Cs2AgCoCl6 (P-3m1)

Cs2AgCoCl6 was built from Rb2AgCoCl6 (P-3m1; itself a constructed crystal) by replacing Rb by Cs.

How was it computed?
Structure relaxed by PBEsol in the program VASP. Also run on that structure: the hybrid HSE06 (Quantum ESPRESSO). Relaxed separately: the machine-learned potential PET-OMat-S.

Computing times, on virtual CPUs of a shared Intel Xeon server
Method | k-points | One run
PBEsol (VASP) | 5×5×4 | not given
r2SCAN (VASP) | 5×5×4 | not given
TASK (GPAW) | 5×5×4 | not given
B3LYP (Quantum ESPRESSO) | 3×3×2 | 4 min on 16 CPUs
HSE06 (Quantum ESPRESSO) | 3×3×2 | 4.9 min on 16 CPUs
PET-OMat-S | n/a | under 1 s on 1 CPU
One run is the wall time to compute the 10-atom cell from scratch, at fixed geometry with those k-points, plus any analysis of its bands, orbitals and charges, which differs between methods.

The HSE06 k-mesh misses a band edge, which was reached by a step of 0.09 eV along the PBEsol bands. The properties listed below are for a state with no moment on Co.

What does the calculation predict?
Method | Band gap (eV) | Formation energy (eV/atom) | Volume per atom (Å³) | Bulk modulus (GPa)
PBEsol | 0.78 | −1.205 | 27.80 | 10
HSE06 | 2.39 | n/a | n/a | n/a
PET-OMat-S | n/a | −1.339 | 31.24 | n/a

In PBEsol the gap is nearly direct; the valence edge is mainly Cl p, Ag d and Co d; the conduction edge is mainly Co d. Local-orbital LDA in the program SIESTA disagrees on the volume per atom, giving 25.04 Å³. PBEsol+DMFT in the program w2dynamics has no result, as its Monte Carlo chains stayed in different states.

What is known of its stability?
At 0 K, PBEsol finds no imaginary vibration at the zone centre, though PET-OMat-S finds almost no stiffness against one strain.

Where are the atoms?
The crystal is trigonal (P-3m1). Its primitive cell in POSCAR format:
Cs2AgCoCl6
1.0
7.0433 0 0
-3.5216 6.0997 0
0 0 6.4704
Cl Co Cs Ag
6 1 2 1
Direct
0.1513 0.8487 0.6998
0.8487 0.1513 0.3002
0.1513 0.3026 0.6998
0.8487 0.6974 0.3002
0.6974 0.8487 0.6998
0.3026 0.1513 0.3002
0 0 0.5
0.3333 0.6667 0.2755
0.6667 0.3333 0.7245
0 0 0